Relaxed point defects in FePt3Sb8 (P2/m)

Each is one defect in a periodic cell, named by the atoms that it adds and removes. Nearby atoms may have rearranged, and its site needn't be the most stable one. Unless it was free, the lattice is the bulk crystal's, which may come from another functional.

One Fe vacancy (Fe5Pt18Sb48, net moment 1.6 μB), relaxed in r2SCAN:
71
Lattice="10.7416 0 0.0367 0 11.9214 0 0.0397 23.8429 13.0296" pbc="T T T"
Fe 5.371 0 0.018
Fe 0 4.014 0
Fe 5.371 3.974 0.018
Fe 0 7.908 0
Fe 5.371 7.948 0.018
Sb 6.895 1.984 0.844
Sb 1.538 5.961 0.847
Sb 6.895 9.937 0.844
Sb 1.503 2.076 0.881
Sb 6.868 5.961 0.866
Sb 1.503 9.846 0.881
Sb 9.701 11.921 2.204
Sb 4.284 7.948 2.296
Sb 9.649 7.935 2.312
Sb 4.28 11.921 2.303
Sb 4.284 15.894 2.296
Sb 9.649 15.908 2.312
Pt 2.723 5.961 3.256
Pt 8.073 5.961 3.273
Pt 2.72 9.919 3.26
Pt 8.1 9.944 3.251
Pt 2.72 13.924 3.26
Pt 8.1 13.899 3.251
Sb 1.118 7.941 4.088
Sb 6.499 7.962 4.108
Sb 1.11 11.921 4.069
Sb 6.508 11.921 4.096
Sb 1.118 15.902 4.088
Sb 6.499 15.881 4.108
Sb 3.829 13.904 5.664
Sb 9.206 13.906 5.662
Sb 3.838 17.882 5.656
Sb 9.195 17.882 5.675
Sb 3.829 21.861 5.664
Sb 9.206 21.859 5.662
Pt 0.02 11.921 6.515
Pt 5.391 11.921 6.533
Pt 0.02 15.896 6.515
Pt 5.391 15.892 6.533
Pt 0.02 19.869 6.515
Pt 5.391 19.873 6.533
Sb 1.575 13.906 7.405
Sb 6.953 13.904 7.402
Sb 1.586 17.882 7.392
Sb 6.944 17.882 7.411
Sb 1.575 21.859 7.405
Sb 6.953 21.861 7.402
Sb 4.283 19.883 8.958
Sb 9.663 19.862 8.978
Sb 4.273 23.843 8.97
Sb 9.671 23.843 8.997
Sb 4.283 27.803 8.958
Sb 9.663 27.824 8.978
Pt 8.062 21.841 9.807
Pt 2.681 21.865 9.815
Pt 2.681 25.82 9.815
Pt 8.062 25.845 9.807
Pt 2.708 29.804 9.793
Pt 8.058 29.804 9.81
Sb 1.133 19.856 10.754
Sb 6.497 19.87 10.77
Sb 6.501 23.843 10.763
Sb 1.133 27.83 10.754
Sb 6.497 27.816 10.77
Sb 1.081 23.843 10.862
Sb 3.886 25.827 12.222
Sb 9.278 25.919 12.186
Sb 3.913 29.804 12.201
Sb 9.243 29.804 12.219
Sb 9.278 33.688 12.186
Sb 3.886 33.78 12.222

One Pt vacancy (Fe6Pt17Sb48), relaxed in r2SCAN:
71
Lattice="10.7416 0 0.0367 0 11.9214 0 0.0397 23.8429 13.0296" pbc="T T T"
Fe 0 0 0
Fe 5.371 0 0.018
Fe 0 3.975 0
Fe 5.371 3.967 0.018
Fe 0 7.946 0
Fe 5.371 7.954 0.018
Sb 6.876 1.979 0.847
Sb 1.51 5.961 0.839
Sb 6.876 9.943 0.847
Sb 1.505 1.985 0.86
Sb 6.872 5.961 0.864
Sb 1.505 9.937 0.86
Sb 9.654 7.95 2.32
Sb 4.279 7.958 2.3
Sb 4.257 11.921 2.305
Sb 9.668 11.921 2.324
Sb 4.279 15.885 2.3
Sb 9.654 15.893 2.32
Pt 2.707 5.961 3.249
Pt 8.074 5.961 3.27
Pt 8.067 9.93 3.258
Pt 2.688 9.953 3.273
Pt 2.688 13.889 3.273
Pt 8.067 13.913 3.258
Sb 1.121 7.954 4.096
Sb 6.499 7.956 4.118
Sb 6.474 11.921 4.101
Sb 1.121 15.889 4.096
Sb 6.499 15.887 4.118
Sb 1.045 11.921 4.25
Sb 9.255 13.809 5.625
Sb 9.255 21.955 5.625
Sb 3.794 13.905 5.695
Sb 3.821 17.882 5.653
Sb 9.211 17.882 5.675
Sb 3.794 21.86 5.695
Pt 5.391 11.921 6.533
Pt 0.02 15.861 6.515
Pt 5.391 15.899 6.533
Pt 0.02 19.903 6.515
Pt 5.391 19.865 6.533
Sb 1.526 13.809 7.441
Sb 6.987 13.905 7.371
Sb 1.571 17.882 7.392
Sb 6.96 17.882 7.413
Sb 6.987 21.86 7.371
Sb 1.526 21.955 7.441
Sb 9.736 23.843 8.817
Sb 4.283 19.877 8.948
Sb 4.283 27.809 8.948
Sb 9.66 19.875 8.97
Sb 4.307 23.843 8.966
Sb 9.66 27.811 8.97
Pt 2.715 21.851 9.809
Pt 8.093 21.875 9.793
Pt 2.715 25.834 9.809
Pt 8.093 25.811 9.793
Pt 2.707 29.804 9.796
Pt 8.074 29.804 9.817
Sb 1.128 19.871 10.746
Sb 1.113 23.843 10.742
Sb 1.128 27.815 10.746
Sb 6.503 19.88 10.766
Sb 6.524 23.843 10.761
Sb 6.503 27.806 10.766
Sb 3.905 25.822 12.219
Sb 9.276 25.828 12.206
Sb 3.91 29.804 12.203
Sb 9.271 29.804 12.227
Sb 3.905 33.785 12.219
Sb 9.276 33.78 12.206

One Sb vacancy (Fe6Pt18Sb47, net moment 1.7 μB), relaxed in r2SCAN:
71
Lattice="10.7416 0 0.0367 0 11.9214 0 0.0397 23.8429 13.0296" pbc="T T T"
Fe 5.385 0 0.018
Fe 5.362 3.96 0.02
Fe 10.74 3.984 0.043
Fe 10.74 7.938 0.043
Fe 5.362 7.962 0.02
Fe 10.722 11.921 0.051
Sb 1.533 2.017 0.833
Sb 1.514 5.961 0.846
Sb 1.533 9.904 0.833
Sb 6.889 1.982 0.865
Sb 6.876 5.961 0.856
Sb 6.889 9.939 0.865
Sb 9.65 7.947 2.321
Sb 4.283 7.95 2.303
Sb 4.278 11.921 2.292
Sb 4.283 15.893 2.303
Sb 9.65 15.895 2.321
Sb 9.612 11.921 2.395
Pt 2.711 9.934 3.249
Pt 2.711 13.909 3.249
Pt 2.709 5.961 3.252
Pt 8.076 5.961 3.27
Pt 8.069 9.927 3.296
Pt 8.069 13.916 3.296
Sb 1.121 7.949 4.092
Sb 6.489 7.944 4.115
Sb 1.121 11.921 4.105
Sb 6.476 11.921 4.124
Sb 1.121 15.894 4.092
Sb 6.489 15.899 4.115
Sb 3.818 13.907 5.666
Sb 9.202 13.891 5.702
Sb 3.833 17.882 5.657
Sb 9.198 17.882 5.674
Sb 3.818 21.857 5.666
Sb 9.202 21.873 5.702
Pt 5.399 15.89 6.533
Pt 5.399 19.875 6.533
Pt 10.76 15.895 6.551
Pt 10.76 19.869 6.551
Pt 0.021 23.843 6.554
Pt 5.381 23.843 6.551
Sb 1.572 13.912 7.424
Sb 6.961 13.887 7.431
Sb 1.574 17.882 7.392
Sb 6.948 17.882 7.419
Sb 1.572 21.852 7.424
Sb 6.961 21.877 7.431
Sb 4.307 19.831 8.953
Sb 9.66 19.878 8.977
Sb 4.25 23.843 8.986
Sb 9.66 27.808 8.977
Sb 4.307 27.854 8.953
Sb 9.918 23.843 9.217
Pt 2.76 21.806 9.769
Pt 8.083 21.869 9.817
Pt 8.083 25.817 9.817
Pt 2.76 25.879 9.769
Pt 2.696 29.804 9.794
Pt 8.075 29.804 9.824
Sb 1.143 19.915 10.738
Sb 1.143 27.771 10.738
Sb 6.506 19.873 10.781
Sb 6.513 23.843 10.755
Sb 6.506 27.813 10.781
Sb 3.886 25.792 12.174
Sb 9.274 25.855 12.207
Sb 3.901 29.804 12.205
Sb 9.273 29.804 12.227
Sb 3.886 33.815 12.174
Sb 9.274 33.752 12.207
